Relaxed structures from a DFT study of Al(NMe2)3 adsorbed on α-quartz SiO2(0001) with 9.7 geminal silanols per nm²

They can include metastable forms and reference structures, such as a clean host or a free molecule. Learned potentials proposed many of the starting structures, and made any amorphous part.

A slab (AlC6H46N3O84Si35), relaxed in r2SCAN+rVV10 with the first 56 atoms held:
175
Lattice="12.8783 0 0 -6.4392 11.153 0 0 0 33" pbc="T T F"
O 4.898 0.035 5
H 0.004 0.703 5.009
O 0.299 1.628 5
H 8.283 2.296 5.009
O 8.578 3.221 5
H 3.683 3.89 5.009
O 3.978 4.815 5
H -0.916 5.483 5.009
O -0.621 6.408 5
H 7.363 7.076 5.009
O 7.658 8.001 5
H 2.764 8.669 5.009
O 3.058 9.595 5
H -1.836 10.263 5.009
H 6.634 0.006 5.192
H 2.035 1.599 5.192
H 10.314 3.192 5.192
H 5.714 4.786 5.192
H 1.115 6.379 5.192
H -3.485 7.972 5.192
H 4.794 9.565 5.192
O 7.541 0.274 5.441
O 2.942 1.867 5.441
O -1.658 3.46 5.441
O 6.621 5.053 5.441
O 2.022 6.647 5.441
O -2.578 8.24 5.441
O 5.701 9.833 5.441
Si 4.106 0.968 6.098
Si -0.493 2.562 6.098
Si 7.786 4.155 6.098
Si 3.187 5.748 6.098
Si -1.413 7.341 6.098
Si 6.866 8.935 6.098
Si 2.267 10.528 6.098
O 9.677 0.513 6.697
O 5.077 2.107 6.697
O 0.478 3.7 6.697
O 8.757 5.293 6.697
O 4.157 6.887 6.697
O -0.442 8.48 6.697
O -5.042 10.073 6.697
O -0.869 1.538 7.291
O 7.41 3.131 7.291
O 2.81 4.724 7.291
O -1.789 6.317 7.291
O 6.49 7.911 7.291
O 1.891 9.504 7.291
O -2.709 11.097 7.291
Si 10.744 0.739 7.89
Si 6.144 2.333 7.89
Si 1.545 3.926 7.89
Si -3.054 5.519 7.89
Si 5.224 7.113 7.89
Si 0.625 8.706 7.89
Si -3.974 10.299 7.89
O 6.59 0.909 8.498
O 2.021 2.505 8.479
O 10.297 4.107 8.504
O 5.713 5.694 8.47
O 1.085 7.275 8.461
O -3.493 8.885 8.494
O 4.773 10.468 8.479
O 10.092 1.582 9.107
O 5.463 3.169 9.09
O 0.87 4.756 9.1
O 9.142 6.359 9.092
O 4.542 7.943 9.092
O -0.05 9.534 9.102
O -4.657 11.135 9.094
Si 1.757 1.478 9.698
Si 10.064 3.074 9.727
Si 5.431 4.665 9.682
Si 0.829 6.257 9.688
Si -3.764 7.848 9.703
Si 4.496 9.437 9.691
Si -0.107 11.026 9.712
O 3.975 4.889 10.338
O 4.887 0.042 10.417
O 0.319 1.7 10.395
O 8.612 3.259 10.421
O -0.62 6.459 10.374
O 7.662 8.068 10.38
O 3.04 9.641 10.358
O 7.487 0.121 10.818
O 2.91 1.704 10.806
O -1.657 3.329 10.831
O 6.581 4.892 10.794
O 1.984 6.534 10.78
O -2.628 8.07 10.834
O 5.634 9.675 10.816
Si 3.284 5.851 11.442
Si 4.179 1.014 11.505
Si -0.352 2.657 11.517
Si 7.862 4.213 11.491
Si -1.327 7.383 11.495
Si 6.932 8.998 11.477
Si 2.345 10.584 11.471
O 4.376 6.952 11.902
O 9.873 0.513 11.965
O 5.271 2.085 11.991
O 8.921 5.322 11.994
O -0.261 8.476 12.01
O -4.898 10.122 11.993
O 0.73 3.71 12.061
O 3.688 0.204 12.83
O -0.854 1.797 12.798
O 7.38 3.421 12.814
O 2.861 5.069 12.771
O -1.773 6.535 12.8
O 6.507 8.175 12.805
O 1.902 9.764 12.791
Si 10.787 0.871 13.25
Si 5.232 7.268 13.242
Si 6.126 2.514 13.302
Si 1.709 4.062 13.346
Si -3.032 5.641 13.282
Si 0.663 8.849 13.289
Si -3.921 10.346 13.256
O -3.147 9.078 13.868
O 5.135 10.771 13.937
O 6.905 1.286 14.028
O -2.319 4.381 13.998
O 5.934 6.011 13.975
O 1.409 7.618 14.02
O 2.445 2.895 14.102
H 5.507 5.142 14.135
H -3.562 8.219 14.109
H 4.713 9.908 14.141
H 6.506 0.41 14.19
H 4.151 3.209 14.187
H 10.149 3.511 14.166
H -0.215 4.851 14.202
H 1.054 6.708 14.153
H 3.332 7.979 14.209
O 4.288 8.179 14.222
H -5.939 10.925 14.183
H 8.89 1.539 14.258
O 9.85 1.712 14.295
O 5.138 3.392 14.25
O 0.734 5.021 14.302
H 7.98 6.368 14.288
O 8.936 6.549 14.306
H -1.206 9.565 14.289
O -0.254 9.765 14.289
O -4.974 10.959 14.426
H -0.42 1.858 15.291
H 1.845 2.383 15.458
H 6.824 8.783 15.531
H 4.359 1.64 15.952
H 5.507 0.307 16.083
C -0.054 2.271 16.227
H -0.225 3.349 16.222
Al 1.798 0.093 16.262
N 1.393 1.988 16.352
C 4.622 0.761 16.544
H 5.43 8.867 16.608
C 6.525 8.95 16.57
N -2.913 10.974 16.615
H -1.708 9.229 16.664
H -0.604 1.813 17.049
N -5.894 10.237 17.042
H 6.933 8.116 17.164
C -2.503 9.728 17.236
H 1.823 3.807 17.334
H -3.347 9.037 17.311
H 4.941 1.106 17.543
C 1.961 2.735 17.494
H 3.022 2.52 17.59
H -2.113 9.889 18.253
H 1.455 2.449 18.417
C 6.598 10.457 18.417
H 5.504 10.462 18.538
H 0.532 0.266 18.783
H 6.992 9.682 19.094

A slab (AlC6H46N3O84Si35), relaxed in r2SCAN+rVV10 with the first 56 atoms held:
175
Lattice="12.8783 0 0 -6.4392 11.153 0 0 0 33" pbc="T T F"
O 4.898 0.035 5
H 0.004 0.703 5.009
O 0.299 1.628 5
H 8.283 2.296 5.009
O 8.578 3.221 5
H 3.683 3.89 5.009
O 3.978 4.815 5
H -0.916 5.483 5.009
O -0.621 6.408 5
H 7.363 7.076 5.009
O 7.658 8.001 5
H 2.764 8.669 5.009
O 3.058 9.595 5
H -1.836 10.263 5.009
H 6.634 0.006 5.192
H 2.035 1.599 5.192
H 10.314 3.192 5.192
H 5.714 4.786 5.192
H 1.115 6.379 5.192
H -3.485 7.972 5.192
H 4.794 9.565 5.192
O 7.541 0.274 5.441
O 2.942 1.867 5.441
O -1.658 3.46 5.441
O 6.621 5.053 5.441
O 2.022 6.647 5.441
O -2.578 8.24 5.441
O 5.701 9.833 5.441
Si 4.106 0.968 6.098
Si -0.493 2.562 6.098
Si 7.786 4.155 6.098
Si 3.187 5.748 6.098
Si -1.413 7.341 6.098
Si 6.866 8.935 6.098
Si 2.267 10.528 6.098
O 9.677 0.513 6.697
O 5.077 2.107 6.697
O 0.478 3.7 6.697
O 8.757 5.293 6.697
O 4.157 6.887 6.697
O -0.442 8.48 6.697
O -5.042 10.073 6.697
O -0.869 1.538 7.291
O 7.41 3.131 7.291
O 2.81 4.724 7.291
O -1.789 6.317 7.291
O 6.49 7.911 7.291
O 1.891 9.504 7.291
O -2.709 11.097 7.291
Si 10.744 0.739 7.89
Si 6.144 2.333 7.89
Si 1.545 3.926 7.89
Si -3.054 5.519 7.89
Si 5.224 7.113 7.89
Si 0.625 8.706 7.89
Si -3.974 10.299 7.89
O 1.999 2.488 8.441
O 6.606 0.909 8.482
O 10.328 4.109 8.487
O 5.699 5.695 8.489
O 1.076 7.279 8.487
O -3.509 8.877 8.49
O 4.766 10.473 8.497
O 10.091 1.585 9.101
O 5.472 3.171 9.096
O 0.877 4.75 9.11
O 9.142 6.347 9.094
O 4.554 7.95 9.1
O -0.062 9.536 9.091
O -4.643 11.133 9.103
Si 1.762 1.485 9.68
Si 10.079 3.079 9.708
Si 5.441 4.663 9.705
Si 0.816 6.249 9.705
Si -3.77 7.839 9.702
Si 4.521 9.441 9.716
Si -0.107 11.028 9.692
O 4.883 0.076 10.377
O 0.335 1.687 10.405
O 8.625 3.294 10.377
O 3.991 4.871 10.389
O -0.629 6.432 10.404
O 7.654 8.027 10.38
O 3.074 9.629 10.416
O 2.94 1.792 10.738
O 7.482 0.108 10.801
O -1.647 3.312 10.824
O 6.593 4.893 10.818
O 1.974 6.5 10.804
O -2.625 8.072 10.817
O 5.686 9.685 10.816
Si 4.188 1.073 11.447
Si -0.369 2.619 11.525
Si 7.907 4.231 11.478
Si 3.269 5.825 11.474
Si -1.342 7.385 11.508
Si 6.973 8.982 11.492
Si 2.327 10.583 11.489
O 5.298 2.134 11.939
O 9.82 0.552 11.972
O 8.963 5.335 11.992
O 4.338 6.929 11.968
O -0.258 8.48 11.981
O -4.793 10.032 12.003
O 0.724 3.654 12.101
O 3.652 0.324 12.763
O -0.861 1.752 12.799
O 7.468 3.375 12.781
O 2.82 5.031 12.805
O -1.798 6.585 12.835
O 6.487 8.18 12.81
O 1.851 9.795 12.82
Si 6.183 2.511 13.242
Si 10.757 0.853 13.254
Si -2.99 5.593 13.309
Si 5.235 7.268 13.271
Si 0.58 8.902 13.303
Si -3.84 10.361 13.285
Si 1.627 4.096 13.379
O -2.12 4.319 13.842
O 5.078 10.718 13.878
H -5.962 11.078 13.943
O 6.847 1.266 14.034
O 5.953 6.033 14.019
H 6.434 0.383 14.147
O 2.458 2.934 14.132
H 4.28 3.307 14.135
H 5.58 5.129 14.122
O 1.33 7.677 14.066
H 4.656 9.857 14.089
O 5.245 3.476 14.178
H 10.318 3.51 14.161
H 0.929 6.806 14.239
O -3.084 9.327 14.179
H -1.384 9.592 14.22
O -0.4 9.801 14.242
H 8.889 1.555 14.273
O 9.852 1.69 14.329
H -0.298 4.768 14.266
H 7.992 6.223 14.277
H 3.344 7.991 14.261
O 4.302 8.171 14.28
O -5.039 11.116 14.289
O 0.655 4.962 14.37
O 8.934 6.14 14.493
H 2.348 2.454 15.014
H 4.163 0.604 15.122
H 6.84 8.647 15.437
H -3.784 9.386 15.719
H 4.708 2.022 16.02
Al 1.387 0.217 16.122
C 4.1 1.115 16.082
H 11.407 2.327 16.158
H 0.234 2.761 16.298
H 7.907 7.506 16.273
N 2.715 1.44 16.42
C 7.407 8.471 16.351
N -4.461 9.546 16.52
H 10.653 0.143 16.569
N -0.205 0.734 16.729
C -0.557 2.146 16.735
H 4.577 0.469 16.835
H 5.317 10.021 17.077
H 6.727 8.466 17.201
C 5.111 11.087 17.169
H 3.19 3.202 17.488
C 2.7 2.233 17.648
H -0.74 2.52 17.755
C -3.742 9.383 17.799
H -3.299 8.387 17.859
H -2.953 10.129 17.874
H 1.682 2.417 17.987
H 11.292 0.137 18.219
H 3.241 1.729 18.463
H -4.437 9.515 18.629

A slab (AlC6H46N3O84Si35), relaxed in r2SCAN+rVV10 with the first 56 atoms held:
175
Lattice="12.8783 0 0 -6.4392 11.153 0 0 0 33" pbc="T T F"
O 4.898 0.035 5
H 0.004 0.703 5.009
O 0.299 1.628 5
H 8.283 2.296 5.009
O 8.578 3.221 5
H 3.683 3.89 5.009
O 3.978 4.815 5
H -0.916 5.483 5.009
O -0.621 6.408 5
H 7.363 7.076 5.009
O 7.658 8.001 5
H 2.764 8.669 5.009
O 3.058 9.595 5
H -1.836 10.263 5.009
H 6.634 0.006 5.192
H 2.035 1.599 5.192
H 10.314 3.192 5.192
H 5.714 4.786 5.192
H 1.115 6.379 5.192
H -3.485 7.972 5.192
H 4.794 9.565 5.192
O 7.541 0.274 5.441
O 2.942 1.867 5.441
O -1.658 3.46 5.441
O 6.621 5.053 5.441
O 2.022 6.647 5.441
O -2.578 8.24 5.441
O 5.701 9.833 5.441
Si 4.106 0.968 6.098
Si -0.493 2.562 6.098
Si 7.786 4.155 6.098
Si 3.187 5.748 6.098
Si -1.413 7.341 6.098
Si 6.866 8.935 6.098
Si 2.267 10.528 6.098
O 9.677 0.513 6.697
O 5.077 2.107 6.697
O 0.478 3.7 6.697
O 8.757 5.293 6.697
O 4.157 6.887 6.697
O -0.442 8.48 6.697
O -5.042 10.073 6.697
O -0.869 1.538 7.291
O 7.41 3.131 7.291
O 2.81 4.724 7.291
O -1.789 6.317 7.291
O 6.49 7.911 7.291
O 1.891 9.504 7.291
O -2.709 11.097 7.291
Si 10.744 0.739 7.89
Si 6.144 2.333 7.89
Si 1.545 3.926 7.89
Si -3.054 5.519 7.89
Si 5.224 7.113 7.89
Si 0.625 8.706 7.89
Si -3.974 10.299 7.89
O 6.612 0.92 8.502
O 2.031 2.506 8.476
O 10.317 4.093 8.459
O 5.699 5.707 8.524
O 1.095 7.292 8.501
O -3.51 8.874 8.482
O 4.788 10.468 8.457
O 10.067 1.559 9.1
O 5.454 3.172 9.087
O 0.872 4.76 9.095
O 9.138 6.339 9.096
O 4.533 7.958 9.088
O -0.051 9.556 9.097
O -4.658 11.135 9.09
Si 1.734 1.479 9.687
Si 10.013 3.066 9.666
Si 5.408 4.654 9.719
Si 0.826 6.25 9.709
Si -3.794 7.838 9.687
Si 4.512 9.456 9.682
Si -0.098 11.046 9.721
O 0.27 1.715 10.324
O 8.536 3.279 10.269
O 4.901 0.118 10.422
O 3.951 4.861 10.382
O -0.645 6.438 10.354
O 7.625 8.033 10.351
O 3.078 9.717 10.377
O 7.484 0.134 10.846
O 2.853 1.703 10.831
O -1.765 3.298 10.824
O 1.958 6.488 10.841
O -2.658 8.065 10.812
O 5.658 9.704 10.791
O 6.53 4.836 10.876
Si 4.145 1.039 11.524
Si -0.437 2.636 11.451
Si 7.849 4.115 11.465
Si 3.245 5.777 11.517
Si -1.367 7.362 11.464
Si 6.939 8.996 11.456
Si 2.356 10.62 11.504
O 0.588 3.77 11.95
O -4.842 10.07 11.943
O 8.909 5.197 12.015
O 4.324 6.857 12.039
O -0.293 8.455 11.963
O 9.805 0.563 12.112
O 5.168 2.149 12.074
O 7.465 3.143 12.698
O 3.693 0.195 12.825
O -0.839 1.772 12.753
O 2.765 4.936 12.804
O -1.826 6.533 12.77
O 6.474 8.197 12.775
O 1.887 9.713 12.762
Si 0.598 8.867 13.241
Si 10.81 0.905 13.347
Si 6.039 2.667 13.329
Si 1.481 4.077 13.278
Si -3.067 5.631 13.285
Si 5.267 7.25 13.303
Si -3.983 10.411 13.276
O 2.044 2.783 14.033
O -3.208 9.163 13.965
O 5.106 10.762 13.99
H 6.269 0.378 14.051
H 1.623 1.912 14.124
O -2.316 4.44 14.081
H 5.684 5.072 14.147
O 6.031 6.064 14.058
O 1.226 7.67 14.115
H -3.615 8.29 14.142
O -0.33 9.912 14.12
H 4.704 9.875 14.111
H 10.255 3.514 14.223
O 0.577 5.064 14.235
H 7.894 6.404 14.172
O 8.862 6.556 14.247
H 0.882 6.748 14.172
H -1.277 9.679 14.177
H -5.916 11.01 14.237
O 1.476 0.07 14.297
O 6.466 1.329 14.319
O 5.384 3.711 14.293
H -0.374 4.852 14.264
H 3.382 7.992 14.28
O 4.333 8.187 14.289
O 10.061 1.83 14.448
H 2.167 10.317 15.054
H 9.458 1.459 15.201
H 8.178 3.832 15.168
H 4.006 1.398 15.8
H 5.984 3.496 15.795
Al 6.827 1.313 16.143
H 3.55 10.392 16.144
C 2.468 10.547 16.076
H -2.751 10.845 16.145
C 7.872 4.057 16.188
H 7.613 5.114 16.249
N 8.575 0.787 16.4
N 6.696 3.222 16.53
C 4.117 0.617 16.559
H 1.984 9.823 16.744
N 5.503 0.442 16.948
H 8.705 3.849 16.857
H 3.484 0.902 17.414
H -1.108 9.565 17.53
H 10.304 1.149 17.565
C 9.212 1.143 17.669
C 6.159 3.557 17.864
H 5.921 4.622 17.911
C -0.775 10.54 17.92
H 8.906 2.135 18.003
H 5.263 2.968 18.048
H 0.273 10.436 18.214
H 8.962 0.433 18.47
H 6.896 3.325 18.634
H -1.355 10.735 18.835

A slab (AlC6H46N3O84Si35), relaxed in r2SCAN+rVV10 with the first 56 atoms held:
175
Lattice="12.8783 0 0 -6.4392 11.153 0 0 0 33" pbc="T T F"
O 4.898 0.035 5
H 0.004 0.703 5.009
O 0.299 1.628 5
H 8.283 2.296 5.009
O 8.578 3.221 5
H 3.683 3.89 5.009
O 3.978 4.815 5
H -0.916 5.483 5.009
O -0.621 6.408 5
H 7.363 7.076 5.009
O 7.658 8.001 5
H 2.764 8.669 5.009
O 3.058 9.595 5
H -1.836 10.263 5.009
H 6.634 0.006 5.192
H 2.035 1.599 5.192
H 10.314 3.192 5.192
H 5.714 4.786 5.192
H 1.115 6.379 5.192
H -3.485 7.972 5.192
H 4.794 9.565 5.192
O 7.541 0.274 5.441
O 2.942 1.867 5.441
O -1.658 3.46 5.441
O 6.621 5.053 5.441
O 2.022 6.647 5.441
O -2.578 8.24 5.441
O 5.701 9.833 5.441
Si 4.106 0.968 6.098
Si -0.493 2.562 6.098
Si 7.786 4.155 6.098
Si 3.187 5.748 6.098
Si -1.413 7.341 6.098
Si 6.866 8.935 6.098
Si 2.267 10.528 6.098
O 9.677 0.513 6.697
O 5.077 2.107 6.697
O 0.478 3.7 6.697
O 8.757 5.293 6.697
O 4.157 6.887 6.697
O -0.442 8.48 6.697
O -5.042 10.073 6.697
O -0.869 1.538 7.291
O 7.41 3.131 7.291
O 2.81 4.724 7.291
O -1.789 6.317 7.291
O 6.49 7.911 7.291
O 1.891 9.504 7.291
O -2.709 11.097 7.291
Si 10.744 0.739 7.89
Si 6.144 2.333 7.89
Si 1.545 3.926 7.89
Si -3.054 5.519 7.89
Si 5.224 7.113 7.89
Si 0.625 8.706 7.89
Si -3.974 10.299 7.89
O 6.589 0.909 8.499
O 2.022 2.505 8.48
O 10.296 4.107 8.504
O 5.715 5.695 8.47
O 1.085 7.275 8.461
O -3.493 8.885 8.494
O 4.773 10.468 8.48
O 10.092 1.582 9.107
O 5.463 3.169 9.09
O 0.87 4.756 9.1
O 9.142 6.359 9.092
O 4.541 7.943 9.092
O -0.05 9.534 9.102
O -4.657 11.135 9.094
Si 1.756 1.478 9.698
Si 10.063 3.074 9.726
Si 5.431 4.666 9.682
Si 0.829 6.257 9.688
Si -3.764 7.848 9.702
Si 4.495 9.437 9.691
Si -0.108 11.026 9.713
O 3.975 4.891 10.335
O 4.886 0.042 10.419
O 0.319 1.7 10.394
O 8.612 3.26 10.42
O -0.621 6.458 10.373
O 7.662 8.069 10.38
O 3.04 9.642 10.358
O 7.486 0.122 10.818
O 2.909 1.703 10.807
O -1.657 3.329 10.831
O 6.58 4.891 10.796
O 1.983 6.534 10.78
O -2.628 8.07 10.833
O 5.634 9.675 10.817
Si 3.285 5.852 11.44
Si 4.177 1.013 11.507
Si -0.353 2.657 11.516
Si 7.861 4.212 11.492
Si -1.327 7.383 11.494
Si 6.932 8.999 11.478
Si 2.344 10.585 11.47
O 4.377 6.953 11.901
O 9.872 0.515 11.965
O 5.269 2.085 11.993
O 8.92 5.321 11.995
O -0.26 8.475 12.008
O -4.899 10.123 11.993
O 0.731 3.709 12.059
O 3.685 0.205 12.833
O -0.854 1.798 12.797
O 7.38 3.419 12.814
O 2.863 5.069 12.768
O -1.774 6.536 12.8
O 6.508 8.175 12.805
O 1.902 9.766 12.791
Si 10.787 0.871 13.249
Si 5.232 7.269 13.241
Si 6.125 2.513 13.304
Si 1.711 4.062 13.343
Si -3.032 5.642 13.282
Si 0.664 8.848 13.287
Si -3.925 10.348 13.259
O -3.15 9.08 13.871
O 5.134 10.771 13.935
O 6.903 1.286 14.032
O -2.32 4.382 13.998
O 5.934 6.011 13.974
O 1.413 7.618 14.016
O 2.446 2.896 14.101
H 5.508 5.142 14.135
H -3.565 8.221 14.111
H 4.713 9.908 14.14
H 6.503 0.41 14.193
H 4.151 3.21 14.188
H 10.149 3.513 14.166
H -0.213 4.854 14.198
H 1.058 6.707 14.15
H 3.332 7.979 14.207
O 4.288 8.178 14.222
H -5.947 10.925 14.181
H 8.89 1.539 14.258
O 9.849 1.712 14.295
O 5.139 3.392 14.252
O 0.736 5.024 14.297
H 7.978 6.368 14.287
O 8.935 6.549 14.305
H -1.208 9.559 14.286
O -0.256 9.76 14.289
O -4.982 10.962 14.426
H -0.418 1.917 15.279
H 1.849 2.391 15.456
H 6.866 8.762 15.568
H 4.352 1.607 15.927
H 5.479 0.258 16.07
C -0.05 2.314 16.222
H -0.2 3.396 16.224
Al 1.772 0.105 16.265
N 1.391 2.003 16.351
C 4.606 0.734 16.53
H 5.423 8.858 16.578
C 6.517 8.96 16.586
N -2.943 10.966 16.624
H -1.77 9.199 16.68
H -0.614 1.861 17.036
N 6.934 10.27 17.033
H 6.912 8.153 17.226
H 1.854 3.816 17.331
C -2.548 9.721 17.257
H -3.403 9.046 17.353
H 4.939 1.089 17.52
C 1.974 2.742 17.491
H 3.032 2.509 17.583
H -2.141 9.887 18.266
H 1.468 2.465 18.416
H 5.369 10.53 18.435
C 6.469 10.536 18.375
H 0.37 0.362 18.726
H 6.833 9.791 19.102

A slab (AlC6H46N3O84Si35), relaxed in r2SCAN+rVV10 with the first 56 atoms held:
175
Lattice="12.8783 0 0 -6.4392 11.153 0 0 0 33" pbc="T T F"
O 4.898 0.035 5
H 0.004 0.703 5.009
O 0.299 1.628 5
H 8.283 2.296 5.009
O 8.578 3.221 5
H 3.683 3.89 5.009
O 3.978 4.815 5
H -0.916 5.483 5.009
O -0.621 6.408 5
H 7.363 7.076 5.009
O 7.658 8.001 5
H 2.764 8.669 5.009
O 3.058 9.595 5
H -1.836 10.263 5.009
H 6.634 0.006 5.192
H 2.035 1.599 5.192
H 10.314 3.192 5.192
H 5.714 4.786 5.192
H 1.115 6.379 5.192
H -3.485 7.972 5.192
H 4.794 9.565 5.192
O 7.541 0.274 5.441
O 2.942 1.867 5.441
O -1.658 3.46 5.441
O 6.621 5.053 5.441
O 2.022 6.647 5.441
O -2.578 8.24 5.441
O 5.701 9.833 5.441
Si 4.106 0.968 6.098
Si -0.493 2.562 6.098
Si 7.786 4.155 6.098
Si 3.187 5.748 6.098
Si -1.413 7.341 6.098
Si 6.866 8.935 6.098
Si 2.267 10.528 6.098
O 9.677 0.513 6.697
O 5.077 2.107 6.697
O 0.478 3.7 6.697
O 8.757 5.293 6.697
O 4.157 6.887 6.697
O -0.442 8.48 6.697
O -5.042 10.073 6.697
O -0.869 1.538 7.291
O 7.41 3.131 7.291
O 2.81 4.724 7.291
O -1.789 6.317 7.291
O 6.49 7.911 7.291
O 1.891 9.504 7.291
O -2.709 11.097 7.291
Si 10.744 0.739 7.89
Si 6.144 2.333 7.89
Si 1.545 3.926 7.89
Si -3.054 5.519 7.89
Si 5.224 7.113 7.89
Si 0.625 8.706 7.89
Si -3.974 10.299 7.89
O 6.615 0.914 8.488
O 2.018 2.507 8.486
O 10.294 4.098 8.486
O 5.694 5.692 8.483
O 1.097 7.286 8.486
O -3.502 8.879 8.485
O 4.784 10.471 8.477
O 10.067 1.571 9.097
O 5.465 3.168 9.095
O 0.867 4.76 9.096
O 9.145 6.355 9.095
O 4.546 7.947 9.095
O -0.053 9.542 9.095
O -4.651 11.136 9.096
Si 1.751 1.476 9.702
Si 10.027 3.066 9.7
Si 5.426 4.662 9.699
Si 0.827 6.254 9.7
Si -3.771 7.849 9.7
Si 4.51 9.443 9.692
Si -0.092 11.035 9.702
O 4.897 0.089 10.384
O 0.301 1.686 10.382
O 8.573 3.27 10.376
O 3.977 4.87 10.382
O -0.626 6.458 10.374
O 7.657 8.058 10.379
O 3.056 9.659 10.359
O 7.49 0.119 10.821
O 2.897 1.715 10.818
O -1.708 3.305 10.818
O 6.574 4.902 10.812
O 1.97 6.492 10.819
O -2.625 8.086 10.816
O 5.649 9.681 10.813
Si 4.19 1.032 11.492
Si -0.41 2.628 11.489
Si 7.87 4.22 11.481
Si 3.268 5.813 11.488
Si -1.33 7.401 11.484
Si 6.947 9.004 11.482
Si 2.356 10.594 11.476
O 9.861 0.537 11.984
O 5.261 2.125 11.998
O 0.654 3.727 11.996
O 8.946 5.311 11.976
O 4.335 6.911 11.992
O -0.252 8.49 11.984
O -4.868 10.107 11.982
O 3.733 0.208 12.805
O -0.862 1.802 12.802
O 7.416 3.405 12.8
O 2.816 4.989 12.804
O -1.782 6.576 12.798
O 6.494 8.18 12.798
O 1.92 9.749 12.783
Si 10.765 0.896 13.283
Si 6.172 2.493 13.29
Si 1.564 4.085 13.29
Si -3.036 5.674 13.279
Si 5.247 7.271 13.284
Si 0.659 8.864 13.271
Si -3.958 10.452 13.28
O 6.921 1.252 14.006
O 2.3 2.834 14.006
O -2.303 4.429 14.007
O 5.992 6.022 13.993
O 1.374 7.623 14.022
O -3.223 9.19 13.974
O 5.064 10.799 13.997
H 6.519 0.373 14.174
H 1.892 1.965 14.19
H 10.169 3.559 14.19
H 5.584 5.154 14.184
H 0.964 6.753 14.202
H -3.637 8.325 14.17
O -0.254 9.81 14.244
H 4.655 9.931 14.185
O 1.558 0.192 14.294
H 8.882 1.598 14.28
O 9.837 1.793 14.287
H 4.295 3.19 14.299
O 5.247 3.392 14.296
H -0.31 4.796 14.303
O 0.644 4.989 14.298
H 7.949 6.375 14.258
O 8.903 6.575 14.27
H 3.371 7.97 14.294
O 4.324 8.166 14.296
H -1.202 9.596 14.285
H -5.835 11.149 14.287
H -1.472 7.383 15.571
H -2.407 10.239 16.141
H 5.283 0.302 16.486
H -0.519 8.52 16.542
C -1.038 7.56 16.571
H 3.567 0.703 16.678
H -3.177 5.985 16.735
H -0.281 6.776 16.731
C -2.13 11.054 16.811
N -2.048 7.545 17.603
C -2.708 6.257 17.69
H -2 5.454 17.946
N -2.09 10.59 18.181
H -3.488 6.272 18.453
Al -2.398 8.912 18.686
H 5.635 0.967 18.867
C 4.663 0.509 19.102
H 3.911 1.311 19.066
H 4.71 0.139 20.128
N -3.052 8.598 20.308
H -2.175 6.699 20.5
H -4.06 10.434 20.456
C -3.877 9.533 21.043
C -2.822 7.38 21.056
H -3.761 6.851 21.275
H -4.854 9.095 21.296
H -2.336 7.588 22.021
H -3.406 9.837 21.99
